Relaxed structures from a DFT study of Bi on Rh's site at the intrinsic stacking fault on (111) in Rh (Fm-3m)

They can include metastable forms and reference structures, such as a clean host or a free molecule. Learned potentials proposed many of the starting structures, and made any amorphous part.

A guest at one site (BiRh131), relaxed in r2SCAN:
132
Lattice="8.0634 -4.6554 0 0 9.3109 0 0 0 24.1441" pbc="T T T"
Rh 5.374 -3.102 2.182
Rh 1.344 -0.776 2.184
Rh 4.033 -0.777 2.186
Rh 6.718 -0.776 2.182
Rh 0 1.552 2.184
Rh 2.688 1.552 2.184
Rh 5.377 1.553 2.182
Rh 1.344 3.881 2.186
Rh 4.034 3.88 2.182
Rh 6.718 3.879 2.186
Rh 0.001 6.205 2.182
Rh 2.687 6.205 2.182
Rh 6.72 -3.88 4.369
Rh 2.689 -1.551 4.369
Rh 5.377 -1.553 4.374
Rh 1.344 0.776 4.376
Rh 4.032 0.775 4.369
Rh 6.72 0.776 4.372
Rh 0.001 3.104 4.369
Rh 2.687 3.104 4.369
Rh 5.374 3.103 4.374
Rh 1.344 5.433 4.374
Rh 4.032 5.431 4.372
Rh -0.001 7.759 4.369
Rh 6.704 -2.319 6.546
Rh 4.047 2.336 6.546
Rh 1.344 6.966 6.546
Rh 2.69 -0.001 6.562
Rh 5.373 0.004 6.567
Rh 8.062 -0.005 6.567
Rh 1.344 2.33 6.562
Rh 6.724 2.328 6.567
Rh 2.69 4.651 6.567
Rh 5.379 4.659 6.567
Rh 8.062 4.654 6.562
Rh 4.027 6.984 6.567
Rh 8.033 -3.086 8.713
Rh 2.718 1.57 8.713
Rh 1.344 8.5 8.713
Rh 5.369 -3.099 8.755
Rh 4.03 -0.775 8.761
Rh 6.712 -0.773 8.755
Rh 5.382 1.557 8.755
Rh 1.344 3.878 8.761
Rh 4.039 3.883 8.755
Rh 6.721 3.88 8.761
Rh 0.001 6.199 8.755
Rh 2.687 6.199 8.755
Rh 5.383 -1.556 10.966
Rh 8.038 -1.491 10.962
Bi 1.344 0.776 10.986
Rh 4.097 0.768 10.962
Rh 6.72 0.776 10.963
Rh 5.368 3.099 10.966
Rh 8.024 3.051 10.962
Rh 2.714 3.164 10.962
Rh 1.344 5.44 10.966
Rh 4.032 5.431 10.963
Rh 6.654 5.423 10.962
Rh 2.727 7.707 10.962
Rh 8.017 -3.077 13.234
Rh 4.03 -0.775 13.193
Rh 6.716 -0.77 13.193
Rh 8.06 1.545 13.193
Rh 2.735 1.579 13.234
Rh 5.383 1.552 13.193
Rh 1.344 3.878 13.193
Rh 4.035 3.886 13.193
Rh 6.721 3.88 13.193
Rh 2.692 6.201 13.193
Rh 5.368 6.207 13.193
Rh 1.344 8.481 13.234
Rh 2.695 -1.553 15.393
Rh 5.377 -1.553 15.385
Rh 1.344 0.776 15.385
Rh 4.036 0.77 15.393
Rh 6.72 0.776 15.387
Rh 0.003 3.11 15.393
Rh 2.685 3.11 15.393
Rh 5.374 3.103 15.385
Rh 8.057 3.103 15.393
Rh 1.344 5.433 15.385
Rh 4.032 5.431 15.387
Rh 6.715 5.426 15.393
Rh 4.032 -2.328 17.573
Rh 6.717 -2.326 17.573
Rh 0 0 17.572
Rh 2.687 0 17.572
Rh 5.376 0 17.573
Rh 1.344 2.327 17.572
Rh 4.035 2.329 17.573
Rh 6.719 2.328 17.573
Rh 0 4.656 17.573
Rh 2.688 4.656 17.573
Rh 5.376 4.655 17.573
Rh 1.344 6.98 17.573
Rh 5.376 -3.104 19.764
Rh 1.344 -0.775 19.763
Rh 4.032 -0.776 19.764
Rh 6.72 -0.776 19.764
Rh 0 1.552 19.763
Rh 2.687 1.552 19.763
Rh 5.375 1.551 19.764
Rh 1.344 3.88 19.764
Rh 4.031 3.88 19.764
Rh 6.719 3.879 19.764
Rh -0.001 6.208 19.764
Rh 2.688 6.208 19.764
Rh 6.72 -3.88 21.951
Rh 2.688 -1.552 21.951
Rh 5.375 -1.551 21.952
Rh 1.344 0.776 21.953
Rh 4.032 0.776 21.951
Rh 6.72 0.776 21.952
Rh 0 3.104 21.951
Rh 2.688 3.104 21.951
Rh 5.376 3.104 21.952
Rh 1.344 5.43 21.952
Rh 4.032 5.431 21.952
Rh 0 7.759 21.951
Rh 4.032 -2.327 24.14
Rh 6.719 -2.328 24.139
Rh 0 0 24.139
Rh 2.687 0 24.139
Rh 5.375 0 24.14
Rh 1.344 2.327 24.139
Rh 4.032 2.328 24.139
Rh 6.72 2.328 24.14
Rh 0.001 4.655 24.14
Rh 2.687 4.655 24.14
Rh 5.376 4.655 24.14
Rh 1.344 6.983 24.139

A guest at one site (BiRh131), relaxed in r2SCAN:
132
Lattice="8.0634 -4.6554 0 0 9.3109 0 0 0 24.1441" pbc="T T T"
Rh 5.376 -3.104 2.181
Rh 8.062 -3.104 2.175
Rh 4.033 -0.776 2.175
Rh 6.721 -0.776 2.183
Rh 2.688 1.552 2.178
Rh 5.377 1.551 2.175
Rh 1.344 3.881 2.175
Rh 4.032 3.881 2.175
Rh 6.719 3.879 2.183
Rh 0 6.207 2.181
Rh 2.688 6.208 2.183
Rh 1.343 8.534 2.175
Rh 6.723 -3.876 4.374
Rh 5.371 -1.551 4.374
Rh 8.05 -1.544 4.351
Rh 1.343 0.775 4.361
Rh 4.033 0.775 4.361
Rh 6.716 0.78 4.374
Rh 2.688 3.105 4.361
Rh 5.389 3.111 4.351
Rh 1.342 5.427 4.374
Rh 4.034 5.427 4.374
Rh 2.688 7.744 4.351
Rh 0.005 7.76 4.374
Rh 2.688 -0.04 6.515
Rh 1.309 2.348 6.515
Rh 4.067 2.348 6.515
Rh 6.711 -2.322 6.568
Rh 0.003 0.002 6.574
Rh 5.372 0.002 6.574
Rh 8.054 0.005 6.568
Rh 6.728 2.334 6.568
Rh 2.688 4.652 6.574
Rh 5.385 4.66 6.568
Rh 1.345 6.972 6.568
Rh 4.031 6.972 6.568
Rh 5.376 -3.104 8.771
Rh 8.004 -3.103 8.774
Rh 4.061 -0.827 8.774
Rh 6.721 -0.777 8.776
Bi 2.688 1.552 8.781
Rh 5.435 1.552 8.774
Rh 1.314 3.931 8.774
Rh 4.062 3.931 8.774
Rh 6.718 3.879 8.776
Rh 0 6.207 8.771
Rh 2.688 6.209 8.776
Rh 1.315 8.483 8.774
Rh 5.38 -1.558 10.978
Rh 2.688 -1.548 10.978
Rh 1.302 0.752 11.033
Rh 4.073 0.752 11.033
Rh 6.727 0.775 10.978
Rh 0.003 3.102 10.978
Rh 5.372 3.102 10.978
Rh 8.059 3.098 10.978
Rh 2.688 3.151 11.033
Rh 1.341 5.438 10.978
Rh 4.035 5.438 10.978
Rh 6.712 5.43 10.978
Rh 5.376 -3.104 13.191
Rh 8.057 -3.099 13.202
Rh 4.031 -0.784 13.202
Rh 6.718 -0.775 13.191
Rh 2.688 1.552 13.198
Rh 5.382 1.556 13.202
Rh 1.337 3.883 13.202
Rh 4.039 3.883 13.202
Rh 6.721 3.881 13.191
Rh 0 6.207 13.191
Rh 2.688 6.205 13.191
Rh 1.344 8.527 13.202
Rh 6.719 -3.879 15.378
Rh 5.375 -1.552 15.378
Rh 8.062 -1.551 15.385
Rh 1.344 0.776 15.381
Rh 4.032 0.776 15.381
Rh 6.72 0.776 15.378
Rh 2.688 3.104 15.381
Rh 5.377 3.104 15.385
Rh 1.343 5.431 15.378
Rh 4.032 5.431 15.378
Rh 0 7.759 15.378
Rh 2.688 7.758 15.385
Rh 4.032 -2.327 17.566
Rh 6.72 -2.328 17.566
Rh 0 0 17.565
Rh 2.688 0 17.566
Rh 5.376 0 17.565
Rh 1.344 2.328 17.566
Rh 4.032 2.328 17.566
Rh 6.72 2.327 17.566
Rh 0.001 4.656 17.566
Rh 2.688 4.656 17.565
Rh 5.375 4.656 17.566
Rh 1.343 6.983 17.566
Rh 5.376 -3.104 19.757
Rh 1.344 -0.776 19.757
Rh 4.032 -0.776 19.757
Rh 6.719 -0.776 19.758
Rh 0 1.552 19.757
Rh 2.688 1.552 19.757
Rh 5.376 1.552 19.757
Rh 1.343 3.88 19.757
Rh 4.032 3.88 19.757
Rh 6.72 3.88 19.758
Rh 0 6.207 19.757
Rh 2.688 6.207 19.758
Rh 6.72 -3.879 21.946
Rh 2.688 -1.552 21.946
Rh 5.375 -1.551 21.946
Rh 1.344 0.776 21.944
Rh 4.031 0.776 21.944
Rh 6.719 0.776 21.946
Rh 0 3.104 21.946
Rh 2.688 3.103 21.944
Rh 5.376 3.104 21.946
Rh 1.344 5.431 21.946
Rh 4.031 5.431 21.946
Rh 0.001 7.76 21.946
Rh 6.719 -2.327 24.134
Rh -0.001 0 24.136
Rh 2.688 0 24.133
Rh 5.376 0 24.136
Rh 8.062 0 24.134
Rh 1.344 2.328 24.133
Rh 4.032 2.328 24.133
Rh 6.72 2.329 24.134
Rh 2.688 4.656 24.136
Rh 5.377 4.656 24.134
Rh 1.344 6.982 24.134
Rh 4.031 6.982 24.134

A guest at one site (BiRh131), relaxed in r2SCAN:
132
Lattice="8.0634 -4.6554 0 0 9.3109 0 0 0 24.1441" pbc="T T T"
Rh 5.362 -3.096 2.158
Rh 1.346 -0.777 2.167
Rh 4.029 -0.771 2.18
Rh 6.717 -0.78 2.18
Rh 0 1.554 2.167
Rh 2.701 1.56 2.158
Rh 5.381 1.552 2.18
Rh 1.346 3.875 2.18
Rh 4.034 3.884 2.18
Rh 6.718 3.879 2.167
Rh 0 6.192 2.158
Rh 2.683 6.207 2.18
Rh 6.686 -3.86 4.317
Rh 1.377 0.795 4.317
Rh 0 7.72 4.317
Rh 2.685 -1.55 4.377
Rh 5.367 -1.548 4.373
Rh 4.04 0.782 4.373
Rh 6.72 0.766 4.373
Rh 0 3.101 4.377
Rh 2.697 3.108 4.373
Rh 5.378 3.105 4.377
Rh 1.343 5.422 4.373
Rh 4.024 5.437 4.373
Rh 4.031 -2.327 6.584
Rh 6.689 -2.275 6.584
Bi 0 0 6.58
Rh 2.749 0 6.584
Rh 5.376 0 6.583
Rh 4.032 2.328 6.584
Rh 6.689 2.275 6.584
Rh 1.375 2.381 6.584
Rh 0 4.655 6.584
Rh 2.688 4.655 6.583
Rh 5.314 4.656 6.584
Rh 1.374 6.93 6.584
Rh 5.378 -3.105 8.785
Rh 1.374 -0.793 8.847
Rh 4.04 -0.783 8.788
Rh 6.721 -0.765 8.788
Rh 5.366 1.548 8.788
Rh 0 1.586 8.847
Rh 2.686 1.551 8.785
Rh 1.342 3.89 8.788
Rh 4.023 3.873 8.788
Rh 6.69 3.862 8.847
Rh 0 6.21 8.785
Rh 2.698 6.203 8.788
Rh 6.716 -3.878 10.994
Rh 2.702 -1.56 11.003
Rh 5.381 -1.551 10.976
Rh 1.347 0.778 10.994
Rh 4.029 0.771 10.976
Rh 6.716 0.78 10.976
Rh 0 3.12 11.003
Rh 2.682 3.104 10.976
Rh 5.361 3.095 11.003
Rh 1.347 5.436 10.976
Rh 4.034 5.426 10.976
Rh 0 7.756 10.994
Rh 5.372 -3.102 13.19
Rh 1.346 -0.777 13.192
Rh 4.032 -0.776 13.189
Rh 6.72 -0.775 13.189
Rh 0 1.554 13.192
Rh 2.691 1.554 13.19
Rh 5.375 1.552 13.189
Rh 1.344 3.88 13.189
Rh 4.031 3.879 13.189
Rh 6.718 3.878 13.192
Rh 0 6.203 13.19
Rh 2.688 6.207 13.189
Rh 6.719 -3.879 15.372
Rh 2.689 -1.553 15.374
Rh 5.377 -1.552 15.373
Rh 1.344 0.776 15.372
Rh 4.031 0.775 15.373
Rh 6.719 0.777 15.373
Rh 0 3.105 15.374
Rh 2.687 3.104 15.373
Rh 5.374 3.103 15.374
Rh 1.345 5.432 15.373
Rh 4.032 5.43 15.373
Rh 0 7.759 15.372
Rh 4.031 -2.327 17.561
Rh 6.719 -2.328 17.56
Rh 0 0 17.558
Rh 2.687 0 17.56
Rh 5.376 0 17.559
Rh 1.344 2.327 17.56
Rh 4.032 2.328 17.561
Rh 6.72 2.328 17.56
Rh 0 4.655 17.561
Rh 2.688 4.655 17.559
Rh 5.376 4.656 17.56
Rh 1.343 6.983 17.56
Rh 1.344 -0.776 19.75
Rh 0 1.552 19.75
Rh 6.72 3.88 19.75
Rh 5.375 -3.104 19.752
Rh 4.031 -0.776 19.751
Rh 6.72 -0.776 19.751
Rh 2.688 1.552 19.752
Rh 5.376 1.552 19.751
Rh 1.344 3.879 19.751
Rh 4.032 3.879 19.751
Rh 0 6.207 19.752
Rh 2.688 6.207 19.751
Rh 6.72 -3.88 21.939
Rh 2.687 -1.552 21.942
Rh 5.374 -1.551 21.939
Rh 1.344 0.776 21.939
Rh 4.033 0.777 21.939
Rh 6.72 0.774 21.939
Rh 0 3.103 21.942
Rh 2.69 3.104 21.939
Rh 5.376 3.104 21.942
Rh 1.344 5.429 21.939
Rh 4.03 5.433 21.939
Rh 0 7.759 21.939
Rh 4.033 -2.328 24.133
Rh 6.72 -2.327 24.125
Rh 0 0 24.129
Rh 2.689 -0.001 24.125
Rh 5.376 0 24.131
Rh 1.344 2.329 24.125
Rh 4.031 2.327 24.133
Rh 6.719 2.327 24.125
Rh 0 4.657 24.133
Rh 2.688 4.655 24.131
Rh 5.375 4.655 24.125
Rh 1.345 6.983 24.125

A guest at one site (BiRh131), relaxed in r2SCAN:
132
Lattice="8.0634 -4.6554 0 0 9.3109 0 0 0 24.1441" pbc="T T T"
Rh 5.376 -3.104 2.192
Rh 8.003 -3.104 2.192
Rh 4.062 -0.828 2.192
Rh 6.72 -0.776 2.193
Bi 2.688 1.552 2.195
Rh 5.436 1.552 2.192
Rh 1.314 3.932 2.192
Rh 4.062 3.932 2.192
Rh 6.719 3.879 2.193
Rh 0 6.207 2.192
Rh 2.688 6.208 2.193
Rh 1.314 8.482 2.192
Rh 5.385 -1.556 4.4
Rh 2.688 -1.549 4.396
Rh 6.728 0.77 4.4
Rh 0.003 3.102 4.396
Rh 5.373 3.102 4.396
Rh 8.054 3.099 4.4
Rh 1.345 5.442 4.4
Rh 4.031 5.442 4.4
Rh 6.711 5.425 4.4
Rh 1.31 0.756 4.457
Rh 4.065 0.756 4.457
Rh 2.688 3.142 4.457
Rh 4.034 -2.322 6.596
Rh 6.723 -2.333 6.596
Rh 2.688 -0.002 6.609
Rh 5.389 -0.008 6.62
Rh 1.343 2.329 6.609
Rh 4.033 2.328 6.609
Rh 6.716 2.323 6.596
Rh 8.05 4.647 6.62
Rh 0.006 4.655 6.596
Rh 2.688 4.671 6.62
Rh 5.37 4.655 6.596
Rh 1.341 6.989 6.596
Rh 5.376 -3.104 8.787
Rh 8.062 -3.102 8.793
Rh 4.031 -0.778 8.793
Rh 6.719 -0.776 8.786
Rh 2.688 1.552 8.79
Rh 5.377 1.553 8.793
Rh 1.342 3.88 8.793
Rh 4.033 3.88 8.793
Rh 6.72 3.88 8.786
Rh 0 6.207 8.787
Rh 2.688 6.207 8.786
Rh 1.344 8.533 8.793
Rh 2.688 -1.551 10.972
Rh 5.377 -1.553 10.975
Rh 1.343 0.776 10.974
Rh 4.032 0.776 10.974
Rh 6.721 0.775 10.975
Rh 0.001 3.103 10.972
Rh 2.688 3.104 10.974
Rh 5.375 3.103 10.972
Rh 8.062 3.103 10.975
Rh 1.344 5.433 10.975
Rh 4.032 5.433 10.975
Rh 6.718 5.431 10.975
Rh 5.376 -3.104 13.177
Rh 1.343 -0.776 13.178
Rh 4.032 -0.776 13.178
Rh 6.719 -0.776 13.179
Rh 0 1.551 13.178
Rh 2.688 1.552 13.174
Rh 5.376 1.551 13.178
Rh 1.344 3.88 13.178
Rh 4.031 3.88 13.178
Rh 6.72 3.88 13.179
Rh 0 6.207 13.177
Rh 2.688 6.207 13.179
Rh 6.72 -3.88 15.363
Rh 2.688 -1.552 15.362
Rh 5.376 -1.552 15.363
Rh 1.344 0.776 15.36
Rh 4.031 0.776 15.36
Rh 6.72 0.776 15.363
Rh 0 3.104 15.362
Rh 2.688 3.103 15.36
Rh 5.376 3.104 15.362
Rh 1.344 5.431 15.363
Rh 4.032 5.431 15.363
Rh 0 7.759 15.363
Rh 6.718 -2.327 17.547
Rh 2.688 0 17.547
Rh 8.062 0 17.547
Rh 1.344 2.328 17.547
Rh 4.032 2.328 17.547
Rh 6.721 2.329 17.547
Rh 5.377 4.656 17.547
Rh 1.344 6.982 17.547
Rh 4.031 6.982 17.547
Rh 0.001 0 17.551
Rh 5.375 0 17.551
Rh 2.688 4.655 17.551
Rh 5.376 -3.104 19.742
Rh 8.062 -3.104 19.737
Rh 4.033 -0.777 19.737
Rh 6.72 -0.776 19.744
Rh 2.688 1.552 19.74
Rh 5.377 1.551 19.737
Rh 1.344 3.881 19.737
Rh 4.032 3.881 19.737
Rh 6.719 3.879 19.744
Rh 0 6.207 19.742
Rh 2.688 6.208 19.744
Rh 1.343 8.534 19.737
Rh 6.723 -3.875 21.936
Rh 5.37 -1.551 21.936
Rh 8.049 -1.544 21.913
Rh 1.343 0.775 21.924
Rh 4.032 0.775 21.924
Rh 6.716 0.78 21.936
Rh 2.688 3.104 21.924
Rh 5.39 3.112 21.913
Rh 1.342 5.426 21.936
Rh 4.034 5.426 21.936
Rh 2.688 7.743 21.913
Rh 0.006 7.76 21.936
Rh 6.712 -2.322 24.128
Rh 0.003 0.002 24.133
Rh 2.688 -0.037 24.074
Rh 5.373 0.002 24.133
Rh 8.055 0.004 24.128
Rh 1.312 2.346 24.074
Rh 4.064 2.346 24.074
Rh 6.727 2.333 24.128
Rh 2.688 4.652 24.133
Rh 5.385 4.659 24.128
Rh 1.345 6.973 24.128
Rh 4.031 6.973 24.128

A guest at one site (BiRh131), relaxed in r2SCAN:
132
Lattice="8.0634 -4.6554 0 0 9.3109 0 0 0 24.1441" pbc="T T T"
Rh 4.032 -2.328 -0.002
Rh 6.689 -2.274 -0.002
Bi 0 0 -0.002
Rh 2.749 0 -0.002
Rh 5.376 0 -0.002
Rh 4.032 2.328 -0.002
Rh 6.689 2.274 -0.002
Rh 1.375 2.381 -0.002
Rh 0 4.655 -0.002
Rh 2.688 4.655 -0.002
Rh 5.314 4.655 -0.002
Rh 1.375 6.93 -0.002
Rh 5.379 -3.105 2.202
Rh 4.039 -0.782 2.207
Rh 6.721 -0.766 2.207
Rh 5.367 1.548 2.207
Rh 2.685 1.55 2.202
Rh 1.343 3.889 2.207
Rh 4.024 3.874 2.207
Rh 0 6.211 2.202
Rh 2.697 6.204 2.207
Rh 1.376 -0.794 2.263
Rh 0 1.589 2.263
Rh 6.688 3.861 2.263
Rh 6.718 -3.879 4.413
Rh 2.703 -1.561 4.422
Rh 5.381 -1.552 4.399
Rh 1.345 0.777 4.413
Rh 4.028 0.771 4.399
Rh 6.717 0.781 4.399
Rh 0 3.121 4.422
Rh 2.682 3.103 4.399
Rh 5.36 3.095 4.422
Rh 1.346 5.437 4.399
Rh 4.035 5.427 4.399
Rh 0 7.757 4.413
Rh 4.031 -2.327 6.594
Rh 6.719 -2.327 6.602
Rh 0 0 6.598
Rh 2.688 0 6.602
Rh 5.376 0 6.596
Rh 1.344 2.328 6.602
Rh 4.033 2.328 6.594
Rh 6.719 2.327 6.602
Rh 0 4.654 6.594
Rh 2.688 4.655 6.596
Rh 5.375 4.656 6.602
Rh 1.344 6.983 6.602
Rh 5.374 -3.103 8.782
Rh 1.344 -0.776 8.786
Rh 4.033 -0.777 8.786
Rh 6.72 -0.774 8.786
Rh 0 1.552 8.786
Rh 2.689 1.553 8.782
Rh 5.374 1.551 8.786
Rh 1.344 3.881 8.786
Rh 4.03 3.879 8.786
Rh 6.72 3.88 8.786
Rh 0 6.205 8.782
Rh 2.689 6.206 8.786
Rh 6.72 -3.88 10.969
Rh 2.688 -1.552 10.969
Rh 5.376 -1.553 10.968
Rh 1.343 0.775 10.969
Rh 4.031 0.776 10.968
Rh 6.72 0.776 10.968
Rh 0 3.104 10.969
Rh 2.688 3.103 10.968
Rh 5.376 3.104 10.969
Rh 1.343 5.432 10.968
Rh 4.032 5.432 10.968
Rh 0 7.76 10.969
Rh 5.376 -3.104 13.172
Rh 1.343 -0.775 13.172
Rh 4.031 -0.776 13.173
Rh 6.72 -0.776 13.173
Rh 0 1.551 13.172
Rh 2.688 1.552 13.172
Rh 5.376 1.553 13.173
Rh 1.343 3.879 13.173
Rh 4.032 3.879 13.173
Rh 6.72 3.88 13.172
Rh 0 6.207 13.172
Rh 2.688 6.208 13.173
Rh 6.72 -3.88 15.355
Rh 2.689 -1.553 15.358
Rh 5.374 -1.551 15.355
Rh 1.344 0.776 15.355
Rh 4.033 0.777 15.355
Rh 6.72 0.774 15.355
Rh 0 3.105 15.358
Rh 2.689 3.104 15.355
Rh 5.374 3.103 15.358
Rh 1.344 5.43 15.355
Rh 4.03 5.432 15.355
Rh 0 7.759 15.355
Rh 4.033 -2.328 17.547
Rh 6.719 -2.327 17.539
Rh 0 0 17.542
Rh 2.688 0 17.539
Rh 5.376 0 17.545
Rh 1.344 2.328 17.539
Rh 4.031 2.327 17.547
Rh 6.719 2.327 17.539
Rh 0 4.656 17.547
Rh 2.688 4.655 17.545
Rh 5.375 4.655 17.539
Rh 1.344 6.983 17.539
Rh 5.36 -3.095 19.718
Rh 1.345 -0.777 19.728
Rh 4.028 -0.771 19.741
Rh 6.717 -0.781 19.741
Rh 0 1.553 19.728
Rh 2.703 1.561 19.718
Rh 5.381 1.552 19.741
Rh 1.346 3.874 19.741
Rh 4.035 3.884 19.741
Rh 6.718 3.879 19.728
Rh 0 6.19 19.718
Rh 2.682 6.208 19.741
Rh 6.688 -3.861 21.878
Rh 2.685 -1.55 21.939
Rh 5.367 -1.548 21.934
Rh 1.376 0.794 21.878
Rh 4.039 0.782 21.934
Rh 6.721 0.766 21.934
Rh 0 3.1 21.939
Rh 2.697 3.107 21.934
Rh 5.379 3.105 21.939
Rh 1.343 5.422 21.934
Rh 4.024 5.437 21.934
Rh 0 7.722 21.878
